Hexagonal V4SiSnC2 from first principles

This crystal was built from V4GaGeC2 (P-6m2; itself a constructed crystal) by replacing Ge by Sn, then replacing Ga by Si.

How was it computed?
r2SCAN: meta-GGA DFT (our DFT code), gave the structure
HSE06: hybrid DFT (our DFT code), relaxed for itself
PBEsol: plane-wave DFT (our DFT code), relaxed for itself

Computing times, on virtual CPUs of a shared AMD EPYC server
Method | k-points | One run
r2SCAN (our DFT code) | 14×14×3 | 48 s on 1 CPU
PBEsol (our DFT code) | 14×14×3 | 25 s on 1 CPU
r2SCAN+SOC (our DFT code) | 14×14×3 | 96 s on 1 CPU
HSE06 (our DFT code) | 11×11×3 | 1.8 min on 4 CPUs
RPA@r2SCAN (VASP) | n/a | not given
PBEsol+DMFT (w2dynamics) | 20×20×4 | not given
One run is the wall time to compute the 8-atom cell from scratch, at fixed geometry with those k-points, plus any analysis of its bands, orbitals and charges, which differs between methods. The RPA's time for a cell covers about twenty starts of its program, on the primitive cell and several k-meshes, which count as one run. DMFT's k-points and times are for primitive cells, which can have fewer atoms, and one run covers its bands and all the iterations of its loop.

The formation energy's elemental references include diamond-cubic C. HSE06 tends to make a metal's bands too wide and its moments too large, so a GGA is often nearer to measurement. The density of states is a broadened average over interpolated bands, and can be 20% or more from the value at the Fermi level itself.

What does the calculation predict?
Formation energy (eV/atom): r2SCAN gives −0.495, HSE06 gives −0.527, PBEsol gives −0.520
Volume per atom (Å³): r2SCAN gives 12.26, HSE06 gives 11.98, PBEsol gives 12.05
Bulk modulus (GPa): PBEsol gives 189
Density of states at E_F (states/eV per atom): r2SCAN gives 0.68, HSE06 gives 0.45, PBEsol gives 0.69
Shear modulus (GPa): PBEsol gives 104
Debye temperature from elasticity (K): PBEsol gives 581

It has no band gap in r2SCAN, and the states at the Fermi level are mainly V d. It has none in HSE06 either. Dynamical mean-field theory (PBEsol+DMFT in w2dynamics; U = 4.9 eV and J = 0.64 eV on V d) describes the paramagnet at 600 K. Such results depend on U and J. The paramagnet is a Fermi liquid. It has a mass enhancement of 1.2 and no large unscreened d moment.

What is known of its stability?
At 0 K, r2SCAN finds no imaginary vibration at the zone centre. The RPA's numerical error is about 5 meV per atom in a crystal with a clear gap and 15 in one without, or at times three times that, so it doesn't resolve smaller differences. In RPA@r2SCAN (VASP), at the r2SCAN geometry, this crystal's formation energy from the elements is −0.450 eV/atom.

Where are the atoms?
data_V4SiSnC2
_symmetry_space_group_name_H-M 'P-6m2'
_symmetry_Int_Tables_number 187
_cell_length_a 3.023
_cell_length_b 3.023
_cell_length_c 12.395
_cell_angle_alpha 90
_cell_angle_beta 90
_cell_angle_gamma 120
loop_
_atom_site_label
_atom_site_fract_x
_atom_site_fract_y
_atom_site_fract_z
C1 0.3333 0.6667 0.2357
V1 0.6667 0.3333 0.319
V2 0 0 0.1476
Si1 0.6667 0.3333 0
Sn1 0 0 0.5